Relaxed surfaces of La3Ir2O (C2/c)

Miller indices refer to the conventional cell with roughly a = 12.0 Å, b = 6.3 Å, c = 7.7 Å, beta = 101.6°. A slab's termination, or an adsorbate's site, needn't be the most stable one. Unless it was free, the lattice is the bulk crystal's, which may come from another functional.

A (110) slab (8 Ir, 12 La and 4 O atoms), relaxed in r2SCAN with the first 8 atoms held:
24
Lattice="6.7484 0 0 -1.4389 7.5701 0 0 0 26.1954" pbc="T T F"
La 2.668 6.293 11.717
Ir 1.547 0.075 11.86
La 2.836 2.403 12.743
O 5.052 1.638 12.787
O 3.998 5.36 13.408
La -0.535 4.595 13.452
Ir 0.754 6.924 14.335
La 6.381 0.705 14.478
La 2.423 5.255 8.001
O 0.604 6.487 8.144
La 2.657 1.048 9.016
Ir 3.704 7.363 9.068
La -0.841 5.644 9.773
Ir 3.725 3.566 9.956
La 6.099 1.916 10.714
Ir 1.276 3.976 10.719
Ir 1.025 3.022 15.476
La 2.95 5.083 15.481
Ir 5.325 3.432 16.24
La 3.142 1.354 16.423
Ir 3.907 7.206 17.128
La -0.356 5.95 17.179
O 1.697 0.511 18.052
La -0.122 1.743 18.194

A (110) slab with NH3 added as an adsorbate (3 H, 8 Ir, 12 La, 1 N and 4 O atoms), relaxed in r2SCAN with the first 12 atoms held:
28
Lattice="6.7484 0 0 -1.4389 7.5701 0 0 0 26.1954" pbc="T T F"
La 2.423 5.255 6.751
O 0.604 6.487 6.894
La 2.657 1.048 7.766
Ir 3.704 7.363 7.818
La -0.841 5.644 8.523
Ir 3.725 3.566 8.706
La 6.099 1.916 9.464
Ir 1.276 3.976 9.469
La 2.668 6.293 10.467
Ir 1.547 0.075 10.61
O 5.052 1.638 11.537
La 2.836 2.403 11.493
O 3.855 5.048 12.095
La -0.595 4.624 12.197
Ir 0.724 6.934 13.1
La 6.369 0.8 13.249
La 2.885 5.086 14.216
Ir 0.925 3.067 14.26
Ir 5.23 3.453 15.05
La 3.078 1.347 15.186
Ir 3.841 7.23 15.878
La -0.392 5.929 15.988
O 1.636 0.546 16.822
La -0.2 1.75 16.965
H 2.255 6.175 17.568
H 2.155 4.592 17.899
N 1.6 5.445 17.899
H 1.401 5.674 18.869

A (110) slab (8 Ir, 12 La and 4 O atoms), relaxed in r2SCAN with the first 12 atoms held:
24
Lattice="6.7484 0 0 -1.4389 7.5701 0 0 0 26.1954" pbc="T T F"
La 2.423 5.255 6.751
O 0.604 6.487 6.894
La 2.657 1.048 7.766
Ir 3.704 7.363 7.818
La -0.841 5.644 8.523
Ir 3.725 3.566 8.706
La 6.099 1.916 9.464
Ir 1.276 3.976 9.469
La 2.668 6.293 10.467
Ir 1.547 0.075 10.61
O 5.052 1.638 11.537
La 2.836 2.403 11.493
O 3.847 5.032 12.09
La -0.602 4.616 12.194
Ir 0.715 6.925 13.107
La 6.37 0.801 13.244
La 2.9 5.07 14.235
Ir 0.95 3.065 14.275
Ir 5.25 3.446 15.028
La 3.083 1.356 15.187
Ir 3.867 7.24 15.844
La -0.416 5.96 15.938
O 1.642 0.51 16.82
La -0.176 1.747 16.971

A (110) slab with H added as an adsorbate (1 H, 8 Ir, 12 La and 4 O atoms), relaxed in r2SCAN with the first 12 atoms held:
25
Lattice="6.7484 0 0 -1.4389 7.5701 0 0 0 26.1954" pbc="T T F"
La 2.423 5.255 6.751
O 0.604 6.487 6.894
La 2.657 1.048 7.766
Ir 3.704 7.363 7.818
La -0.841 5.644 8.523
Ir 3.725 3.566 8.706
La 6.099 1.916 9.464
Ir 1.276 3.976 9.469
La 2.668 6.293 10.467
Ir 1.547 0.075 10.61
O 5.052 1.638 11.537
La 2.836 2.403 11.493
O 3.857 5.03 12.107
La -0.579 4.616 12.22
Ir 0.709 6.939 13.123
La 6.383 0.826 13.256
Ir 0.932 3.078 14.207
La 2.884 5.1 14.224
La 3.07 1.388 15.23
Ir 5.272 3.506 15.277
Ir 3.821 7.264 15.816
La -0.397 5.996 15.961
H 3.92 3.725 16.241
O 1.632 0.55 16.846
La -0.218 1.751 17.012

A (110) slab with H added as an adsorbate (1 H, 8 Ir, 12 La and 4 O atoms), relaxed in r2SCAN with the first 12 atoms held:
25
Lattice="6.7484 0 0 -1.4389 7.5701 0 0 0 26.1954" pbc="T T F"
La 2.423 5.255 6.751
O 0.604 6.487 6.894
La 2.657 1.048 7.766
Ir 3.704 7.363 7.818
La -0.841 5.644 8.523
Ir 3.725 3.566 8.706
La 6.099 1.916 9.464
Ir 1.276 3.976 9.469
La 2.668 6.293 10.467
Ir 1.547 0.075 10.61
O 5.052 1.638 11.537
La 2.836 2.403 11.493
La -0.572 4.658 12.246
O 4.084 5.759 12.298
La 6.352 0.588 13.109
Ir 0.766 6.929 13.11
Ir 1.044 2.988 14.141
La 2.928 5.09 14.326
Ir 5.342 3.446 14.878
La 3.109 1.314 15.189
La -0.438 5.986 16.011
Ir 3.74 7.138 15.978
O 1.574 0.575 16.805
La -0.258 1.74 16.911
H 2.759 6.26 17.026
